Relaxed crystal structures

KScS2 (R-3m), relaxed in PBE:
{"group": "R-3m", "cell": {"a": 3.841, "c": 21.869}, "sites": [["K", "3a", 0, 0, 0], ["Sc", "3b", 0, 0, 0.5], ["S", "6c", 0, 0, 0.2307]]}
